Relaxed point defects in Na3AuGa4Si8O24 (P2)

Each is one defect in a periodic cell, named by the atoms that it adds and removes. Nearby atoms may have rearranged, and its site needn't be the most stable one. Unless it was free, the lattice is the bulk crystal's, which may come from another functional.

Ga in place of one Au atom (AuGa9Na6O48Si16, charge +1, atomic moments summing to 0.8 μB), loosely relaxed in r2SCAN:
80
Lattice="-2.9289 0 -9.1439 5.2969 -8.7622 0.0043 -5.2969 -8.7622 -0.0043" pbc="T T T"
O -4.638 -12.045 -8.155
O 0.645 -12.095 -8.116
O -1.994 -10.668 -8.14
O -1.99 -1.945 -8.15
O -2.242 -13.471 -7.883
O -4.906 -9.251 -7.865
O 0.414 -9.257 -7.883
O -2.254 -4.738 -7.871
O -1.094 -7.055 -7.813
O -6.395 -7.038 -7.811
O -3.765 -6.923 -7.809
O 1.565 -6.942 -7.787
Si -2.39 -14.937 -7.286
Si -5.05 -7.787 -7.25
Si 0.256 -7.797 -7.259
Si -2.394 -6.209 -7.272
Si -4.621 -12.16 -6.522
Si 0.627 -12.134 -6.482
Si -2.002 -10.55 -6.504
Si -1.997 -1.824 -6.517
O -3.283 -11.42 -5.953
O -0.619 -11.219 -5.952
O -3.301 -2.663 -5.959
O -0.6 -2.499 -5.969
O -2.175 -9.088 -5.885
O 3.135 -9.115 -5.891
O 0.575 -4.898 -5.949
O 0.38 -13.585 -5.751
O -2.348 -15.014 -5.61
O -5.071 -7.652 -5.602
O 0.252 -7.679 -5.619
O -2.434 -6.371 -5.633
Ga -1.459 -16.708 -4.59
Ga -1.454 -13.461 -4.593
Na -4.093 -9.621 -4.579
Na 1.187 -9.622 -4.575
Ga -1.459 -7.89 -4.589
Ga -4.056 -6.166 -4.571
Ga 1.138 -6.166 -4.607
Au -1.463 -4.346 -4.592
O -0.558 -15.003 -3.561
O -3.169 -7.672 -3.552
O 2.156 -7.648 -3.569
O -0.487 -6.372 -3.544
O -3.316 -13.584 -3.425
O -6.045 -9.103 -3.281
O -0.749 -9.097 -3.298
O -3.463 -4.877 -3.254
O 0.325 -11.45 -3.232
O -2.338 -11.203 -3.23
O 0.345 -2.674 -3.224
O -2.364 -2.438 -3.209
Si -3.574 -12.135 -2.703
Si 1.689 -12.145 -2.665
Si -0.942 -10.558 -2.681
Si -0.945 -1.813 -2.663
Si -0.525 -14.936 -1.885
Si -3.171 -7.795 -1.913
Si 2.133 -7.779 -1.921
Si -0.524 -6.205 -1.906
O -1.803 -7.083 -1.359
O 3.497 -7.062 -1.361
O -4.46 -6.908 -1.385
O 0.866 -6.883 -1.367
O -0.699 -13.474 -1.288
O -3.355 -9.252 -1.291
O 1.957 -9.237 -1.301
O -0.698 -4.737 -1.308
O -3.592 -12.092 -1.068
O 1.697 -12.042 -1.031
O -0.95 -10.673 -1.045
O -0.953 -1.943 -1.031
Na -2.665 -5.218 -0.056
Ga -0.005 -12.198 -0.017
Ga -2.651 -10.514 -0.02
Ga 2.637 -10.51 -0.015
Na -0.017 -8.752 -0.034
Na 2.643 -5.215 -0.001
Ga -0.008 -3.484 -0.019
Na -0.008 -0.009 -0.023

Si in place of one O atom (Au2Ga8Na6O47Si17, charge +2), loosely relaxed in r2SCAN:
80
Lattice="-2.9289 0 -9.1439 5.2969 -8.7622 0.0043 -5.2969 -8.7622 -0.0043" pbc="T T T"
Ga -5.592 -10.472 -9.136
Na -2.931 -8.696 -9.135
O -1.892 -10.578 -8.166
O -4.655 -12.076 -8.142
O 0.696 -12.087 -8.075
O -1.958 -1.937 -8.138
O 0.44 -9.172 -8.005
O -4.92 -9.168 -7.882
O 1.457 -6.818 -7.872
O -2.193 -4.719 -7.866
O -1.204 -7.115 -7.81
O -6.446 -6.958 -7.833
O -3.844 -6.787 -7.805
O -2.304 -13.38 -7.515
Si 0.205 -7.765 -7.304
Si -5.084 -7.713 -7.258
Si -2.474 -15.027 -7.225
Si -2.427 -6.173 -7.247
Si -4.847 -12.388 -6.511
Si -1.656 -10.401 -6.534
Si -1.913 -1.804 -6.504
Si 0.776 -12.022 -6.444
Si -2.646 -12.327 -6.145
O -0.16 -10.764 -5.98
O 0.124 -5.12 -5.969
O -0.48 -2.4 -5.964
O 3.132 -9.119 -5.884
O -3.069 -2.804 -5.922
O -2.249 -9.094 -5.849
O 0.196 -7.754 -5.658
O -2.569 -15.252 -5.631
O 0.317 -13.401 -5.648
O -5.13 -7.579 -5.614
O -2.509 -6.358 -5.613
Na -4.186 -9.59 -4.656
Ga -1.498 -16.681 -4.567
Ga -1.499 -7.881 -4.574
Ga 1.07 -6.282 -4.622
Au -1.443 -13.336 -4.486
Na 1.227 -9.608 -4.516
Ga -4.09 -6.18 -4.505
Au -1.482 -4.351 -4.427
O -0.498 -15.111 -3.468
O -3.319 -13.52 -3.492
O -3.185 -7.683 -3.529
O 2.123 -7.648 -3.542
O -0.489 -6.407 -3.519
O -6.098 -9.124 -3.295
O -0.748 -9.061 -3.282
O 0.316 -11.422 -3.167
O -2.365 -11.131 -3.226
O -3.546 -4.909 -3.166
O 0.345 -2.652 -3.232
O -2.363 -2.514 -3.171
Si -3.583 -12.084 -2.688
Si -0.954 -10.51 -2.668
Si -0.957 -1.822 -2.664
Si 1.655 -12.17 -2.615
Si -3.166 -7.811 -1.89
Si 2.127 -7.791 -1.907
Si -0.521 -6.222 -1.88
Si -0.5 -14.986 -1.818
O 1.946 -9.276 -1.364
O -3.348 -9.28 -1.301
O -1.802 -7.093 -1.335
O 3.484 -7.079 -1.332
O -4.444 -6.954 -1.299
O 0.869 -6.892 -1.339
O -0.683 -4.745 -1.297
O -0.654 -13.528 -1.174
O -3.578 -12.102 -1.066
O 1.679 -12.063 -0.972
O -0.969 -10.647 -1.022
O -0.933 -1.959 -1.031
Ga -0.061 -12.09 -0.082
Ga 2.683 -10.476 -0.073
Na 2.604 -5.264 -0.043
Na -2.598 -5.209 -0.027
Ga 0.017 -3.496 -0.008
Na 0.001 -0.03 -0.043

Si in place of one O atom (Au2Ga8Na6O47Si17, charge +4), loosely relaxed in r2SCAN:
80
Lattice="-2.9289 0 -9.1439 5.2969 -8.7622 0.0043 -5.2969 -8.7622 -0.0043" pbc="T T T"
Ga -0.195 -10.552 -9.074
Ga -5.541 -10.515 -9.087
Na -8.172 -8.781 -9.096
Ga -2.903 -3.521 -9.136
Ga -2.86 -12.035 -8.993
Na -2.849 -8.752 -8.995
Na -5.436 -5.272 -8.999
Na -0.129 -5.281 -8.845
O -4.583 -12.036 -8.114
O -4.606 -3.344 -8.084
O -1.953 -2.031 -8.136
O -2.283 -13.56 -8.015
O -1.936 -10.68 -7.993
O 0.476 -9.325 -7.856
O -6.501 -7.158 -7.868
O -1.212 -7.219 -7.886
O 1.429 -6.918 -7.871
O -2.184 -4.796 -7.902
O -4.861 -9.287 -7.844
O -3.862 -6.886 -7.804
Si -2.466 -15.002 -7.351
Si 0.186 -7.86 -7.343
Si -5.125 -7.817 -7.311
Si -2.426 -6.256 -7.323
Si -4.641 -12.214 -6.491
Si -1.99 -1.932 -6.505
Si 0.677 -12.24 -6.439
Si -1.93 -10.657 -6.356
O 3.045 -9.214 -5.956
O 0.521 -4.975 -5.99
O -3.205 -11.651 -5.855
O -4.816 -4.951 -5.861
O -3.217 -2.829 -5.898
O -0.544 -2.489 -5.932
O -0.537 -11.303 -5.845
O -2.457 -15.178 -5.694
O -2.238 -9.22 -5.749
O 0.13 -7.785 -5.7
O -2.414 -6.445 -5.675
O -5.185 -7.728 -5.648
Ga -4.136 -6.329 -4.882
Na 1.057 -9.71 -4.807
Ga 1.043 -6.422 -4.794
Ga -1.605 -16.804 -4.711
Na -4.248 -9.606 -4.728
Ga -1.538 -7.925 -4.587
Au -1.423 -4.377 -4.417
Au -2.78 -13.213 -4.229
O 2.055 -7.707 -3.63
O -3.247 -7.634 -3.554
O -0.494 -6.272 -3.605
O -0.46 -14.987 -3.418
O -6.17 -9.004 -3.271
O 0.416 -11.265 -3.175
O -2.253 -10.843 -3.201
O -0.639 -8.895 -3.217
O -2.24 -2.534 -3.214
O 0.415 -2.449 -3.191
O -3.647 -4.808 -2.93
Si -1.781 -14.315 -2.558
Si 1.731 -11.941 -2.552
Si -3.486 -11.664 -2.571
Si -0.815 -10.352 -2.594
Si -0.943 -1.697 -2.61
Si 0.519 -14.439 -2.167
Si 1.956 -7.862 -1.971
Si -3.131 -7.861 -1.911
Si -0.561 -6.194 -1.938
O -0.684 -13.497 -1.53
O 3.079 -6.714 -1.527
O 0.661 -7.09 -1.394
O -1.852 -7.028 -1.4
O -3.343 -9.316 -1.297
O 2.071 -9.294 -1.304
O -4.346 -6.905 -1.281
O -0.634 -4.724 -1.321
O -3.458 -12.081 -1.031
O -0.871 -10.631 -0.977
O -0.903 -1.933 -1.001
O 1.704 -11.986 -0.933

Si in place of one O atom (Au2Ga8Na6O47Si17, charge -2), loosely relaxed in r2SCAN:
80
Lattice="-2.9289 0 -9.1439 5.2969 -8.7622 0.0043 -5.2969 -8.7622 -0.0043" pbc="T T T"
Ga -0.292 -10.527 -9.118
Ga -5.602 -10.412 -9.14
Na -2.911 -8.753 -9.103
Na -0.289 -5.182 -9.118
Ga -2.921 -3.439 -9.138
O 0.656 -12.065 -8.157
O -4.646 -11.971 -8.207
O -1.997 -10.711 -8.114
O -2.043 -1.892 -8.072
O -2.223 -13.518 -7.867
O -6.358 -7.069 -7.894
O 1.557 -6.984 -7.873
O -4.858 -9.262 -7.839
O 0.375 -9.276 -7.798
O -1.106 -7.043 -7.813
O -3.728 -6.943 -7.841
O -2.234 -4.719 -7.848
Si -2.378 -15.016 -7.308
Si -5.031 -7.781 -7.267
Si 0.253 -7.775 -7.26
Si -2.405 -6.191 -7.242
Si -4.632 -12.168 -6.599
Si 0.662 -12.22 -6.529
Si -2.009 -10.572 -6.486
Si -2.022 -1.877 -6.455
O 0.665 -4.962 -6.275
O -3.402 -11.286 -5.998
O -0.623 -11.327 -6.006
O -4.696 -4.959 -6.024
O -0.686 -2.705 -5.952
O -3.345 -2.679 -5.921
O -2.075 -9.125 -5.826
O -2.079 -0.452 -5.798
O -2.393 -15.375 -5.737
O -5.02 -7.705 -5.648
O 0.237 -7.606 -5.623
O -2.444 -6.401 -5.62
Ga 1.217 -6.057 -4.793
Ga -1.447 -16.678 -4.55
Au -1.556 -12.947 -4.594
Na 1.156 -9.595 -4.637
Ga -4.152 -6.144 -4.582
Na -4.059 -9.568 -4.523
Ga -1.477 -7.819 -4.537
Au -1.246 -4.406 -4.442
O -0.403 -15.323 -3.539
O 2.226 -8.037 -3.487
O -3.172 -7.663 -3.5
O -0.705 -6.33 -3.494
O -5.958 -9.15 -3.305
O -0.659 -8.973 -3.274
O -3.547 -4.791 -3.342
O 0.31 -11.308 -3.182
O 0.315 -2.672 -3.175
O -2.381 -2.42 -3.19
Si -2.874 -13.953 -3.06
O -2.494 -10.748 -3.069
Si 1.643 -12.104 -2.681
Si -0.963 -1.796 -2.655
Si -3.543 -11.951 -2.584
Si -0.954 -10.405 -2.636
Si -0.704 -14.952 -1.947
Si 2.148 -7.893 -1.888
Si -3.254 -7.685 -1.858
Si -0.54 -6.233 -1.872
O 0.804 -7.03 -1.378
O -4.499 -6.761 -1.357
O -1.853 -7.035 -1.287
O -0.729 -13.516 -1.182
O 1.879 -9.304 -1.163
O 3.576 -7.345 -1.24
O -0.632 -4.767 -1.226
O -3.431 -9.102 -1.146
O 1.682 -12.075 -1.04
O -0.94 -10.593 -1.015
O -0.981 -1.925 -1.02
O -3.635 -11.819 -0.934
Na 5.206 -8.733 -0.066
Na -2.688 -5.221 -0.057
Ga -0.005 -12.237 -0.014

Si in place of one O atom (Au2Ga8Na6O47Si17, charge -4), loosely relaxed in r2SCAN:
80
Lattice="-2.9289 0 -9.1439 5.2969 -8.7622 0.0043 -5.2969 -8.7622 -0.0043" pbc="T T T"
Ga -2.954 -12.237 -9.112
Ga -0.319 -10.538 -9.122
Ga -5.607 -10.437 -9.07
Na -2.925 -8.747 -9.051
Na -0.291 -5.163 -9.071
O -4.672 -11.96 -8.125
O 0.671 -12.046 -8.141
O -1.992 -10.692 -8.079
O -2.073 -1.871 -8.086
O -2.04 -13.457 -8.004
O -4.869 -9.121 -7.962
O 1.556 -7.03 -7.884
O -2.269 -4.733 -7.891
O 0.337 -9.274 -7.809
O -6.466 -6.976 -7.826
O -1.135 -7.036 -7.779
O -3.788 -6.862 -7.832
Si 0.248 -7.777 -7.255
Si -5.128 -7.691 -7.295
Si -2.555 -14.795 -7.213
Si -2.44 -6.176 -7.219
O -3.949 -13.795 -6.571
Si -4.689 -12.212 -6.453
Si 0.724 -12.195 -6.511
Si -1.975 -1.769 -6.459
Si -1.99 -10.6 -6.443
O -5.738 -10.835 -6.075
O -0.548 -11.283 -5.977
O -4.686 -4.924 -5.983
O -3.328 -11.357 -5.942
O -3.232 -2.719 -5.934
O -2.065 -9.145 -5.788
O 2.975 -9.12 -5.835
O -2.367 -15.348 -5.676
O -5.066 -7.709 -5.664
O 0.219 -7.604 -5.619
O -2.53 -6.46 -5.603
Au -0.89 -4.571 -5.075
Ga 1.184 -5.983 -4.828
Ga -1.517 -16.688 -4.586
Na -4.152 -9.615 -4.628
Na 1.109 -9.608 -4.641
Ga -4.184 -6.179 -4.557
Au -1.478 -12.978 -4.533
Ga -1.487 -7.834 -4.493
O -0.427 -15.377 -3.511
O 2.182 -8.054 -3.459
O -3.203 -7.731 -3.478
O -6.024 -9.198 -3.371
O -0.778 -6.394 -3.436
O -0.657 -9.021 -3.251
O -3.556 -4.853 -3.315
O 0.339 -11.332 -3.171
O -2.353 -2.517 -3.215
Si -2.883 -13.975 -3.055
O 0.333 -2.685 -3.136
O -2.48 -10.781 -3.044
Si 1.67 -12.159 -2.684
Si -0.974 -1.84 -2.688
Si -3.538 -11.969 -2.559
Si -0.939 -10.452 -2.613
Si -0.729 -14.984 -1.924
Si 2.106 -7.893 -1.871
Si -0.592 -6.253 -1.856
Si -3.283 -7.735 -1.839
O 0.77 -7.027 -1.34
O -4.535 -6.818 -1.35
O 3.543 -7.373 -1.22
O -1.897 -7.067 -1.244
O -0.673 -4.776 -1.226
O -0.746 -13.55 -1.149
O 1.831 -9.305 -1.144
O -3.456 -9.161 -1.147
O 1.684 -12.065 -1.046
O -0.933 -10.639 -0.991
O -1.005 -1.92 -1.04
O -3.632 -11.857 -0.908
Na 5.227 -8.727 -0.007
Na -2.668 -5.241 -0.05
Ga -0.012 -3.427 -0.003

Si in place of one O atom (Au2Ga8Na6O47Si17, charge +3, atomic moments summing to 0.8 μB), loosely relaxed in r2SCAN:
80
Lattice="-2.9289 0 -9.1439 5.2969 -8.7622 0.0043 -5.2969 -8.7622 -0.0043" pbc="T T T"
Ga -2.886 -12.089 -9.091
Ga -5.567 -10.546 -9.054
Na -2.849 -8.737 -9.111
Ga -2.932 -3.542 -9.127
Ga -0.248 -10.57 -9.049
Na -5.434 -5.34 -8.983
Na -0.227 -5.335 -8.904
Na -2.838 -0.111 -8.925
O -4.625 -12.085 -8.185
O -2.309 -13.609 -8.086
O 0.66 -12.143 -8.085
O -1.978 -10.721 -8.054
O 1.395 -7.005 -7.97
O -1.981 -2.094 -8.049
O -6.54 -7.238 -7.887
O -1.264 -7.245 -7.897
O -2.239 -4.838 -7.913
O -4.876 -9.353 -7.751
O 0.408 -9.378 -7.774
O -3.902 -6.935 -7.789
Si -2.521 -15.051 -7.433
Si -5.162 -7.855 -7.292
Si 0.134 -7.877 -7.349
Si -2.469 -6.289 -7.301
Si -4.675 -12.321 -6.562
Si 0.633 -12.303 -6.447
Si -1.962 -10.691 -6.418
Si -2.011 -2.073 -6.414
O 0.46 -5.105 -6.214
O -3.243 -11.693 -5.965
O -0.6 -11.375 -5.873
O -4.88 -5.027 -5.922
O -0.568 -2.659 -5.898
O -2.53 -15.24 -5.801
O -2.239 -9.26 -5.782
O -3.284 -2.915 -5.848
O -2.222 -0.593 -5.841
O 0.089 -7.765 -5.718
O -2.467 -6.471 -5.665
O -5.261 -7.746 -5.621
Na -4.334 -9.706 -5.113
Na 0.965 -9.715 -4.879
Ga -4.163 -6.347 -4.868
Ga -1.748 -16.723 -4.778
Ga 0.961 -6.334 -4.833
Ga -1.57 -7.927 -4.587
Au -2.612 -13.122 -4.268
O 1.931 -7.594 -3.73
O -0.656 -6.354 -3.591
O -3.237 -7.678 -3.503
Au 0.091 -4.158 -3.537
O -0.266 -14.966 -3.402
O -0.649 -8.965 -3.281
O 0.44 -11.28 -3.199
O -2.315 -10.86 -3.183
O -2.144 -2.465 -3.203
O -4.878 -10.29 -3.068
O -3.487 -4.764 -3.029
O 3.842 -8.654 -2.937
Si -1.629 -14.239 -2.627
Si 1.813 -11.908 -2.618
Si -3.735 -11.373 -2.586
Si -0.837 -10.401 -2.631
Si -1.111 -1.408 -2.475
Si 0.7 -14.361 -2.188
Si 2.175 -7.881 -2.086
Si -3.081 -7.883 -1.869
Si -0.505 -6.341 -1.928
O -0.528 -13.44 -1.561
O 3.162 -6.606 -1.6
O 0.817 -7.11 -1.478
O 2.077 -9.28 -1.271
O -1.705 -7.253 -1.316
O -0.693 -4.857 -1.272
O -3.369 -9.281 -1.166
O -4.16 -6.774 -1.239
O -3.611 -11.934 -1.067
O 1.726 -11.997 -0.99
O -0.894 -10.648 -1.007
O -0.95 -1.899 -0.931

Si in place of one O atom (Au2Ga8Na6O47Si17, charge +1, atomic moments summing to 0.8 μB), loosely relaxed in r2SCAN:
80
Lattice="-2.9289 0 -9.1439 5.2969 -8.7622 0.0043 -5.2969 -8.7622 -0.0043" pbc="T T T"
Na -2.932 -8.71 -9.136
Na -5.499 -5.202 -9.137
O -1.881 -10.585 -8.173
O -4.666 -12.075 -8.141
O -4.57 -3.28 -8.114
O -1.951 -1.908 -8.141
O 0.46 -9.156 -8.003
O -4.933 -9.16 -7.905
O 1.463 -6.798 -7.868
O -2.207 -4.719 -7.861
O -1.186 -7.1 -7.825
O -6.441 -6.934 -7.823
O -3.824 -6.816 -7.818
O -2.323 -13.359 -7.528
Si 0.216 -7.752 -7.298
Si -5.083 -7.711 -7.262
Si -2.471 -14.998 -7.215
Si -2.421 -6.179 -7.248
Si -4.808 -12.348 -6.496
Si 0.84 -12.049 -6.47
Si -1.659 -10.45 -6.531
Si -1.882 -1.754 -6.514
Si -2.641 -12.354 -6.048
O -5.743 -11.105 -5.979
O -0.145 -10.82 -6.009
O 0.095 -5.075 -5.951
O -2.224 -9.12 -5.854
O 3.153 -9.066 -5.911
O -3.039 -2.734 -5.926
O 0.564 -13.5 -5.808
O 0.203 -7.735 -5.657
O -2.583 -15.238 -5.623
O -5.119 -7.585 -5.621
O -2.472 -6.403 -5.624
Ga -1.507 -16.64 -4.57
Na -4.175 -9.583 -4.637
Na 1.213 -9.609 -4.551
Ga -1.5 -7.89 -4.58
Ga 1.06 -6.217 -4.578
Ga -4.078 -6.141 -4.56
Au -1.405 -13.302 -4.465
Au -1.494 -4.334 -4.454
O -0.49 -15.11 -3.481
O -3.201 -7.681 -3.54
O 2.104 -7.663 -3.543
O -0.539 -6.452 -3.519
O -6.126 -9.101 -3.304
O -0.795 -9.12 -3.302
O 1.708 -4.875 -3.286
O 0.313 -11.441 -3.162
O -2.387 -11.229 -3.189
O -3.532 -4.909 -3.172
O 0.337 -2.606 -3.228
O -2.368 -2.516 -3.166
Si -3.652 -12.149 -2.664
Si -0.983 -10.562 -2.665
Si -0.97 -1.797 -2.669
Si 1.655 -12.177 -2.605
Si -3.177 -7.805 -1.905
Si 2.112 -7.793 -1.912
Si -0.533 -6.227 -1.891
Si -0.507 -14.982 -1.83
O 1.961 -9.279 -1.357
O -3.345 -9.276 -1.317
O -1.826 -7.08 -1.332
O 3.465 -7.06 -1.346
O -4.462 -6.964 -1.302
O 0.834 -6.932 -1.332
O -0.686 -4.751 -1.295
O -0.646 -13.528 -1.175
O -3.606 -12.074 -1.035
O 1.689 -12.079 -0.966
O -0.967 -10.664 -1.018
O -0.929 -1.934 -1.041
Ga 2.699 -10.474 -0.056
Na 2.6 -5.246 -0.052
Ga -0.042 -12.111 -0.032
Ga -2.664 -10.484 -0.013
Na -5.283 -8.784 -0.048
Ga 0.019 -3.485 -0.011

Si in place of one O atom (Au2Ga8Na6O47Si17, charge -1, atomic moments summing to 0.5 μB), loosely relaxed in r2SCAN:
80
Lattice="-2.9289 0 -9.1439 5.2969 -8.7622 0.0043 -5.2969 -8.7622 -0.0043" pbc="T T T"
Ga -0.312 -10.548 -9.122
Ga -5.573 -10.426 -9.09
Na -2.896 -8.741 -9.091
Ga -2.926 -3.449 -9.118
O -4.641 -11.988 -8.22
O 0.658 -12.082 -8.146
O -2.004 -10.721 -8.115
O -2.016 -1.903 -8.042
O -2.245 -13.552 -7.927
O -6.371 -7.096 -7.879
O 1.544 -7.032 -7.911
O -4.839 -9.27 -7.788
O 0.361 -9.306 -7.822
O -1.133 -7.073 -7.832
O -3.752 -6.926 -7.825
O -2.229 -4.731 -7.849
Si -2.405 -15.037 -7.335
Si 0.227 -7.808 -7.298
Si -5.037 -7.781 -7.24
Si -2.409 -6.2 -7.239
Si -4.616 -12.229 -6.614
Si 0.67 -12.203 -6.519
Si -2.023 -10.593 -6.483
O 0.684 -5.035 -6.354
Si -1.993 -1.907 -6.424
O -3.394 -11.35 -5.995
O -0.614 -11.306 -6
O -4.718 -4.932 -5.977
O -0.676 -2.785 -5.94
O -3.333 -2.683 -5.905
O -2.429 -15.402 -5.759
O -2.126 -9.147 -5.821
O 0.203 -7.67 -5.654
O -2.014 -0.496 -5.733
O -5.037 -7.669 -5.614
O -2.446 -6.413 -5.616
Ga 1.147 -6.19 -4.877
Au -1.46 -13 -4.602
Na -4.121 -9.563 -4.561
Na 1.183 -9.609 -4.625
Ga -4.128 -6.131 -4.569
Ga -1.448 -16.642 -4.544
Ga -1.513 -7.859 -4.542
Au -1.137 -4.415 -4.414
O -0.413 -15.256 -3.495
O 2.179 -7.908 -3.526
O -3.185 -7.686 -3.476
O -0.729 -6.338 -3.505
Si -3.064 -13.777 -3.281
O -0.638 -8.965 -3.268
O -3.528 -4.807 -3.312
O 0.319 -11.317 -3.192
O -6.04 -9.042 -3.188
O 0.309 -2.525 -3.168
O -2.378 -2.407 -3.19
O -2.468 -10.736 -3.081
Si 1.657 -12.106 -2.686
Si -3.585 -11.826 -2.551
Si -0.929 -10.402 -2.634
Si -1.004 -1.732 -2.615
Si -0.537 -14.972 -1.893
Si 2.132 -7.857 -1.917
Si -0.545 -6.216 -1.881
Si -3.198 -7.735 -1.837
O 0.829 -6.964 -1.4
O -0.74 -13.503 -1.275
O -1.818 -7.06 -1.273
O 3.493 -7.124 -1.329
O -4.436 -6.808 -1.285
O 1.93 -9.267 -1.191
O -0.642 -4.749 -1.245
O -3.4 -9.143 -1.124
O 1.68 -12.066 -1.042
O -0.922 -10.597 -1.013
O -0.99 -1.927 -0.99
O -3.63 -11.828 -0.917
Ga -0.012 -12.237 -0.041
Na 5.244 -8.8 -0.005
Na -2.669 -5.227 -0.033
Na 2.638 -5.202 -0.003

Si in place of one O atom (Au2Ga8Na6O47Si17, charge -3, atomic moments summing to 0.5 μB), loosely relaxed in r2SCAN:
80
Lattice="-2.9289 0 -9.1439 5.2969 -8.7622 0.0043 -5.2969 -8.7622 -0.0043" pbc="T T T"
Ga -2.965 -12.229 -9.135
Ga -0.33 -10.558 -9.126
Na 2.325 -8.79 -9.124
Na -2.914 -8.732 -9.052
Na -0.286 -5.186 -9.085
Ga -2.939 -3.441 -9.124
Ga -5.586 -10.452 -9.022
O -2.077 -13.491 -8.067
O 0.674 -12.067 -8.129
O -4.669 -11.975 -8.125
O -1.995 -10.695 -8.081
O -2.067 -1.883 -8.073
O -4.855 -9.117 -7.927
O 1.548 -7.072 -7.93
O -2.25 -4.732 -7.866
O 0.331 -9.3 -7.833
O -1.151 -7.058 -7.789
O -6.471 -6.983 -7.814
O -3.8 -6.839 -7.81
Si -2.579 -14.817 -7.255
Si 0.232 -7.805 -7.295
Si -5.129 -7.684 -7.273
Si -2.436 -6.181 -7.208
O -3.983 -13.83 -6.619
Si 0.73 -12.181 -6.499
Si -4.682 -12.233 -6.447
Si -1.994 -10.61 -6.443
Si -1.965 -1.78 -6.445
O -5.729 -10.857 -6.078
O -0.54 -11.263 -5.975
O -3.317 -11.394 -5.944
O -4.706 -4.898 -5.93
O -3.223 -2.724 -5.919
O -2.095 -9.155 -5.787
O 2.996 -9.131 -5.814
O -2.407 -15.365 -5.706
O 0.199 -7.657 -5.652
O -5.078 -7.678 -5.633
O -2.523 -6.463 -5.593
Au -0.83 -4.571 -4.991
Ga 1.123 -6.105 -4.923
Ga -1.522 -16.665 -4.589
Au -1.439 -13.028 -4.553
Na -4.179 -9.616 -4.643
Na 1.127 -9.622 -4.63
Ga -1.51 -7.862 -4.488
Ga -4.165 -6.173 -4.543
O -0.438 -15.321 -3.466
O 2.143 -7.952 -3.497
O -3.214 -7.747 -3.455
O -0.801 -6.411 -3.436
Si -3.044 -13.851 -3.254
O -6.081 -9.121 -3.3
O -3.544 -4.871 -3.277
O 0.342 -11.35 -3.18
O -0.638 -9.021 -3.241
O -2.352 -2.509 -3.215
O 0.329 -2.568 -3.124
O -2.452 -10.78 -3.049
Si 1.678 -12.16 -2.682
Si -1.008 -1.788 -2.659
Si -0.916 -10.455 -2.609
Si -3.569 -11.872 -2.533
Si -0.571 -15.011 -1.869
Si 2.087 -7.87 -1.903
Si -0.588 -6.246 -1.862
Si -3.224 -7.784 -1.818
O 0.794 -6.982 -1.354
O 3.467 -7.178 -1.304
O -4.478 -6.875 -1.281
O -0.761 -13.543 -1.241
O 1.88 -9.277 -1.172
O -1.861 -7.089 -1.222
O -0.669 -4.768 -1.234
O -3.421 -9.206 -1.136
O 1.682 -12.06 -1.045
O -0.913 -10.648 -0.987
O -1.014 -1.918 -1.018
O -3.619 -11.879 -0.897
Na -2.635 -5.243 -0.022

Si in place of one Na atom (Au2Ga8Na5O48Si17, charge +3), loosely relaxed in r2SCAN:
80
Lattice="-2.9289 0 -9.1439 5.2969 -8.7622 0.0043 -5.2969 -8.7622 -0.0043" pbc="T T T"
Na -0.198 -5.297 -9.082
Ga -5.473 -10.677 -9.01
O 1.115 -8.951 -8.208
O -4.506 -3.247 -8.229
O -4.619 -12.129 -8.075
O -1.921 -10.66 -8.149
O -2.055 -1.702 -8.115
O -4.953 -9.252 -7.935
O -3.744 -6.996 -7.861
O -3.817 -15.262 -7.792
O -2.084 -13.366 -7.832
O -1.052 -7.293 -7.838
O -6.444 -7.035 -7.8
O -2.118 -4.914 -7.831
Si -5.077 -7.787 -7.286
Si 0.453 -7.656 -7.306
Si -2.345 -6.413 -7.251
Si -2.344 -14.826 -7.222
Si 0.737 -12.17 -6.548
Si -1.941 -10.592 -6.497
Si -4.622 -12.138 -6.422
Si -1.983 -1.714 -6.395
O -0.482 -11.189 -6.055
O -3.22 -11.466 -5.953
O -4.698 -4.901 -6.013
O -3.228 -2.658 -5.982
O -0.535 -2.332 -6.035
O -2.147 -9.159 -5.85
O 3.086 -9.035 -5.803
O 0.346 -7.736 -5.688
O 0.428 -4.786 -5.683
O -2.437 -15.055 -5.593
O -5.076 -7.667 -5.649
O -2.434 -6.56 -5.63
Ga -4.114 -6.177 -4.65
Ga -1.462 -16.549 -4.573
Au -1.463 -13.046 -4.577
Na -4.101 -9.589 -4.639
Ga -1.462 -7.944 -4.575
Au -1.464 -4.445 -4.576
Na 1.177 -9.59 -4.51
Ga 1.188 -6.176 -4.497
O -0.491 -15.054 -3.557
O -3.272 -7.732 -3.466
O 2.15 -7.669 -3.5
O -0.491 -6.558 -3.521
O -3.355 -4.785 -3.467
O -0.78 -9.159 -3.297
O -6.011 -9.036 -3.339
O 0.294 -11.465 -3.196
O 0.302 -2.659 -3.167
O -2.444 -11.188 -3.093
O 1.777 -4.9 -3.137
O -2.39 -2.332 -3.116
Si -0.943 -1.717 -2.75
Si 1.696 -12.138 -2.727
Si -0.984 -10.592 -2.65
Si -3.662 -12.171 -2.602
Si -0.583 -14.823 -1.928
Si 2.15 -7.785 -1.863
Si -0.582 -6.413 -1.9
Si -3.38 -7.651 -1.848
O 0.889 -15.261 -1.358
O -0.842 -13.364 -1.317
O -1.875 -7.292 -1.314
O 0.815 -6.999 -1.288
O 3.516 -7.031 -1.348
O -0.81 -4.914 -1.32
O 2.032 -9.25 -1.211
O 1.693 -12.132 -1.075
O -1.005 -10.66 -0.998
O -0.866 -1.7 -1.028
O -4.037 -8.948 -0.949
O 1.581 -3.25 -0.92
Ga 2.545 -10.681 -0.141
Na -2.727 -5.299 -0.066
Ga 0.003 -12.288 -0.003
Na 0.002 -8.797 -0.002
Ga 0.001 -3.94 -0.005
Si 0.008 -0.712 -0.002
